Relaxed surfaces of CoGe (C2/m)

Miller indices refer to the conventional cell with roughly a = 11.6 Å, b = 3.8 Å, c = 4.9 Å, beta = 101.1°. A slab's termination, or an adsorbate's site, needn't be the most stable one. Unless it was free, the lattice is the bulk crystal's, which may come from another functional.

A (31-1) slab with H added as an adsorbate (32 Co, 32 Ge and 1 H atoms), relaxed in RPBE with the first 33 atoms held:
65
Lattice="7.3228 0 0 -3.4623 11.9937 0 0 0 24.0058" pbc="T T F"
Ge 5.987 2.301 6.503
Ge 2.169 4.073 6.578
Co 2.84 6.31 6.646
Ge 0.214 10.106 6.613
Co 4.675 0.264 6.697
Ge 4.339 8.157 6.731
Ge 2.214 0.718 6.943
Co -0.259 4.414 6.924
Ge 0.292 6.689 6.99
Co -2.154 10.512 7.064
Ge 2.785 10.552 7.44
Ge 4.715 4.834 7.455
Co 3.637 2.477 7.631
Co 1.792 8.426 7.618
Co -0.119 0.602 7.889
Co -0.859 8.572 8.057
Co 1.064 2.73 8.154
Co 5.945 2.894 8.883
Ge 4.715 0.713 9.004
Ge 2.969 6.692 8.968
Co 4.048 8.966 9.012
Ge 0.168 4.695 9.224
Ge -1.618 10.626 9.34
Co 2.255 0.985 9.418
Co 0.563 7.027 9.473
Ge 1.027 9.356 9.638
Ge 2.786 3.34 9.676
Co 4.473 4.995 9.965
Ge -1.78 7.293 9.968
Co 2.751 11.04 10.092
Ge 0.025 1.381 10.166
Co 1.97 5.342 10.728
Co 0.225 11.33 10.711
Ge 5.636 3.294 11.28
Co -0.574 5.624 11.34
Ge 3.997 9.363 11.444
Co -2.279 11.674 11.469
Ge 2.872 1.341 11.764
Ge 1.11 7.315 11.8
Co 1.636 9.646 11.949
Co 3.409 3.692 12.029
Ge 3.861 6.035 12.084
Ge 2.032 11.984 12.203
Ge 0.951 3.97 12.441
Co -1.808 7.73 12.524
Ge -0.751 9.964 12.486
Co -0.276 1.789 12.552
Co 3.035 8.024 13.241
Co 4.592 1.936 13.299
Co 5.785 4.087 13.555
Co 2.032 2.179 13.825
Co 0.551 8.286 13.901
Ge -0.586 6.161 14.023
Ge -2.505 11.851 13.974
Co 4.357 6.152 14.375
Ge 2.103 9.996 14.377
Co 5.946 0.281 14.503
Ge 3.439 3.953 14.499
Co 0.967 4.415 14.739
Ge 3.51 0.492 14.829
Ge 2.007 6.543 14.809
Ge 4.84 8.558 14.767
Co -0.788 10.254 14.801
Ge -0.324 2.385 14.933
H -0.054 8.833 15.323

A (31-1) slab with H added as an adsorbate (32 Co, 32 Ge and 1 H atoms), relaxed in RPBE with the first 33 atoms held:
65
Lattice="7.3228 0 0 -3.4623 11.9937 0 0 0 24.0058" pbc="T T F"
Ge 5.987 2.301 6.503
Ge 2.169 4.073 6.578
Co 2.84 6.31 6.646
Ge 0.214 10.106 6.613
Co 4.675 0.264 6.697
Ge 4.339 8.157 6.731
Ge 2.214 0.718 6.943
Co -0.259 4.414 6.924
Ge 0.292 6.689 6.99
Co -2.154 10.512 7.064
Ge 2.785 10.552 7.44
Ge 4.715 4.834 7.455
Co 3.637 2.477 7.631
Co 1.792 8.426 7.618
Co -0.119 0.602 7.889
Co -0.859 8.572 8.057
Co 1.064 2.73 8.154
Co 5.945 2.894 8.883
Ge 4.715 0.713 9.004
Ge 2.969 6.692 8.968
Co 4.048 8.966 9.012
Ge 0.168 4.695 9.224
Ge -1.618 10.626 9.34
Co 2.255 0.985 9.418
Co 0.563 7.027 9.473
Ge 1.027 9.356 9.638
Ge 2.786 3.34 9.676
Co 4.473 4.995 9.965
Ge -1.78 7.293 9.968
Co 2.751 11.04 10.092
Ge 0.025 1.381 10.166
Co 1.97 5.342 10.728
Co 0.225 11.33 10.711
Ge 5.635 3.295 11.276
Co -0.556 5.631 11.345
Ge 3.977 9.374 11.463
Co -2.281 11.669 11.455
Ge 2.863 1.332 11.774
Ge 1.162 7.315 11.804
Co 1.638 9.64 11.949
Co 3.403 3.692 12.027
Ge 3.806 6.053 12.1
Ge 2.037 11.973 12.22
Ge 0.946 3.97 12.443
Co -1.858 7.708 12.437
Ge -0.773 9.974 12.46
Co -0.272 1.775 12.558
Co 4.603 1.937 13.273
Co 3.043 8.123 13.393
Co 5.796 4.079 13.553
Co 2.029 2.206 13.83
Co 0.4 8.255 13.825
Ge -0.594 6.131 14.008
Ge -2.483 11.847 13.961
Co 4.34 6.162 14.373
Ge 1.827 10.063 14.396
Ge 3.478 3.945 14.504
Co 6.002 0.322 14.591
Co 1.024 4.437 14.749
Ge -2.19 8.534 14.713
Ge 1.979 6.596 14.829
Co -0.687 10.37 14.781
Ge 3.541 0.584 14.858
Ge -0.285 2.418 14.929
H 3.024 11.966 15.97

A (31-1) slab with S added as an adsorbate (32 Co, 32 Ge and 1 S atoms), relaxed in RPBE with the first 33 atoms held:
65
Lattice="7.3228 0 0 -3.4623 11.9937 0 0 0 24.0058" pbc="T T F"
Ge 5.987 2.301 6.503
Ge 2.169 4.073 6.578
Co 2.84 6.31 6.646
Ge 0.214 10.106 6.613
Co 4.675 0.264 6.697
Ge 4.339 8.157 6.731
Ge 2.214 0.718 6.943
Co -0.259 4.414 6.924
Ge 0.292 6.689 6.99
Co -2.154 10.512 7.064
Ge 2.785 10.552 7.44
Ge 4.715 4.834 7.455
Co 3.637 2.477 7.631
Co 1.792 8.426 7.618
Co -0.119 0.602 7.889
Co -0.859 8.572 8.057
Co 1.064 2.73 8.154
Co 5.945 2.894 8.883
Ge 4.715 0.713 9.004
Ge 2.969 6.692 8.968
Co 4.048 8.966 9.012
Ge 0.168 4.695 9.224
Ge -1.618 10.626 9.34
Co 2.255 0.985 9.418
Co 0.563 7.027 9.473
Ge 1.027 9.356 9.638
Ge 2.786 3.34 9.676
Co 4.473 4.995 9.965
Ge -1.78 7.293 9.968
Co 2.751 11.04 10.092
Ge 0.025 1.381 10.166
Co 1.97 5.342 10.728
Co 0.225 11.33 10.711
Ge 5.637 3.291 11.276
Co -0.568 5.616 11.339
Ge 3.985 9.359 11.443
Co -2.286 11.671 11.436
Ge 2.862 1.339 11.767
Ge 1.108 7.328 11.795
Co 3.409 3.694 12.029
Co 1.615 9.67 12.013
Ge 3.867 6.036 12.075
Ge 5.5 0.016 12.169
Ge 0.963 3.964 12.433
Co -0.25 1.802 12.543
Co -1.793 7.72 12.487
Ge -0.777 9.997 12.542
Co 3.02 8.013 13.245
Co 4.594 1.939 13.294
Co 5.785 4.092 13.544
Co 2.05 2.164 13.836
Co 0.494 8.284 13.886
Ge -0.577 6.155 14.023
Ge -2.487 11.872 13.955
Co 5.999 0.297 14.434
Co 4.379 6.123 14.36
Ge 3.453 3.93 14.51
Ge 2.326 9.968 14.494
Co 0.961 4.403 14.729
Ge 4.866 8.5 14.75
Ge 3.598 0.426 14.816
Ge 2.045 6.471 14.765
Ge -0.35 2.406 14.914
Co -0.914 10.297 14.891
S 0.643 9.182 15.958

A (31-1) slab with S added as an adsorbate (32 Co, 32 Ge and 1 S atoms), relaxed in RPBE with the first 33 atoms held:
65
Lattice="7.3228 0 0 -3.4623 11.9937 0 0 0 24.0058" pbc="T T F"
Ge 5.987 2.301 6.503
Ge 2.169 4.073 6.578
Co 2.84 6.31 6.646
Ge 0.214 10.106 6.613
Co 4.675 0.264 6.697
Ge 4.339 8.157 6.731
Ge 2.214 0.718 6.943
Co -0.259 4.414 6.924
Ge 0.292 6.689 6.99
Co -2.154 10.512 7.064
Ge 2.785 10.552 7.44
Ge 4.715 4.834 7.455
Co 3.637 2.477 7.631
Co 1.792 8.426 7.618
Co -0.119 0.602 7.889
Co -0.859 8.572 8.057
Co 1.064 2.73 8.154
Co 5.945 2.894 8.883
Ge 4.715 0.713 9.004
Ge 2.969 6.692 8.968
Co 4.048 8.966 9.012
Ge 0.168 4.695 9.224
Ge -1.618 10.626 9.34
Co 2.255 0.985 9.418
Co 0.563 7.027 9.473
Ge 1.027 9.356 9.638
Ge 2.786 3.34 9.676
Co 4.473 4.995 9.965
Ge -1.78 7.293 9.968
Co 2.751 11.04 10.092
Ge 0.025 1.381 10.166
Co 1.97 5.342 10.728
Co 0.225 11.33 10.711
Ge 5.64 3.322 11.314
Co -0.547 5.633 11.308
Ge 3.972 9.385 11.473
Co -2.29 11.669 11.461
Ge 2.823 1.341 11.769
Ge 1.26 7.337 11.767
Co 3.402 3.699 12.015
Co 1.644 9.653 11.969
Ge 3.793 6.035 12.177
Ge 2.035 11.98 12.204
Ge 0.92 3.958 12.445
Co -1.885 7.712 12.413
Ge -0.765 9.974 12.458
Co -0.307 1.804 12.593
Co 4.56 1.914 13.228
Co 3.075 8.094 13.412
Ge -0.53 6.149 13.665
Co 1.992 2.268 13.829
Co 5.665 3.976 13.804
Co 0.435 8.268 13.795
Ge -2.521 11.803 13.962
Ge 3.24 4.106 14.434
Co 5.878 0.24 14.506
Co 4.461 6.191 14.525
Ge 1.949 9.965 14.461
Ge -2.073 8.531 14.702
Co 0.714 4.501 14.848
Co -0.595 10.392 14.775
Ge 3.458 0.66 14.864
Ge 1.988 6.589 14.922
Ge -0.202 2.192 15.058
S -1.346 4.987 15.783

A (31-1) slab (32 Co and 32 Ge atoms), relaxed in RPBE with the first 33 atoms held:
64
Lattice="7.3228 0 0 -3.4623 11.9937 0 0 0 24.0058" pbc="T T F"
Ge 5.987 2.301 6.503
Ge 2.169 4.073 6.578
Co 2.84 6.31 6.646
Ge 0.214 10.106 6.613
Co 4.675 0.264 6.697
Ge 4.339 8.157 6.731
Ge 2.214 0.718 6.943
Co -0.259 4.414 6.924
Ge 0.292 6.689 6.99
Co -2.154 10.512 7.064
Ge 2.785 10.552 7.44
Ge 4.715 4.834 7.455
Co 3.637 2.477 7.631
Co 1.792 8.426 7.618
Co -0.119 0.602 7.889
Co -0.859 8.572 8.057
Co 1.064 2.73 8.154
Co 5.945 2.894 8.883
Ge 4.715 0.713 9.004
Ge 2.969 6.692 8.968
Co 4.048 8.966 9.012
Ge 0.168 4.695 9.224
Ge -1.618 10.626 9.34
Co 2.255 0.985 9.418
Co 0.563 7.027 9.473
Ge 1.027 9.356 9.638
Ge 2.786 3.34 9.676
Co 4.473 4.995 9.965
Ge -1.78 7.293 9.968
Co 2.751 11.04 10.092
Ge 0.025 1.381 10.166
Co 1.97 5.342 10.728
Co 0.225 11.33 10.711
Ge 5.635 3.298 11.274
Co -0.556 5.632 11.347
Ge 3.976 9.382 11.471
Co -2.277 11.677 11.474
Ge 2.874 1.338 11.763
Ge 1.17 7.316 11.8
Co 3.404 3.695 12.021
Co 1.632 9.645 11.966
Ge 3.812 6.048 12.097
Ge 2.027 11.977 12.216
Ge 0.945 3.963 12.434
Co -1.853 7.706 12.426
Ge -0.774 9.979 12.471
Co -0.286 1.784 12.557
Co 4.593 1.948 13.287
Co 3.054 8.101 13.379
Co 5.777 4.075 13.553
Co 2.021 2.198 13.808
Co 0.406 8.245 13.822
Ge -0.588 6.119 13.995
Ge -2.518 11.836 13.984
Co 4.348 6.158 14.373
Ge 1.904 9.986 14.449
Co 5.922 0.266 14.515
Ge 3.442 3.959 14.497
Co 0.982 4.413 14.74
Ge -2.146 8.515 14.708
Ge 1.981 6.568 14.827
Co -0.642 10.36 14.793
Ge 3.491 0.602 14.861
Ge -0.327 2.378 14.937
